Relaxed structures from a DFT study of a stack of WSe2, MoSe2 and WSe2 (bottom to top) in AbA BcB CaC stacking; sites lettered from the bottom, anions in capitals, strained to a common lattice

They can include metastable forms, forms that only their symmetry keeps from distorting, and reference structures, such as a clean host or a free molecule. Many lattices were held, and may come from another functional.

A free-standing sheet (1 Mo, 6 Se and 2 W atoms), relaxed in r2SCAN+rVV10:
9
Lattice="2.8604 -1.6514 0 2.8604 1.6514 0 0 0 31" pbc="T T F"
Se 0 0 7.237
W 1.907 0 8.904
Se 0 0 10.572
Se 1.907 0 13.837
Mo 3.814 0 15.497
Se 1.907 0 17.159
Se 3.814 0 20.43
W 0 0 22.098
Se 3.814 0 23.765

A free-standing sheet (1 Mo, 6 Se and 2 W atoms), relaxed in rev-vdW-DF2:
9
Lattice="2.8555 -1.6486 0 2.8555 1.6486 0 0 0 31" pbc="T T F"
Se 0 0 7.278
W 1.904 0 8.965
Se 0 0 10.654
Se 1.904 0 13.82
Mo 3.807 0 15.497
Se 1.904 0 17.177
Se 3.807 0 20.349
W 0 0 22.037
Se 3.807 0 23.724

A free-standing sheet (1 Mo, 6 Se and 2 W atoms), relaxed in optB86b-vdW:
9
Lattice="2.8534 -1.6474 0 2.8534 1.6474 0 0 0 31" pbc="T T F"
Se 0 0 7.262
W 1.902 0 8.95
Se 0 0 10.64
Se 1.902 0 13.819
Mo 3.805 0 15.497
Se 1.902 0 17.177
Se 3.805 0 20.363
W 0 0 22.052
Se 3.805 0 23.74

A free-standing sheet (1 Mo, 6 Se and 2 W atoms), relaxed in LDA:
9
Lattice="2.8144 -1.6249 0 2.8144 1.6249 0 0 0 31" pbc="T T F"
Se 0 0 7.433
W 1.876 0 9.104
Se 0 0 10.779
Se 1.876 0 13.835
Mo 3.753 0 15.496
Se 1.876 0 17.159
Se 3.753 0 20.225
W 0 0 21.898
Se 3.753 0 23.57
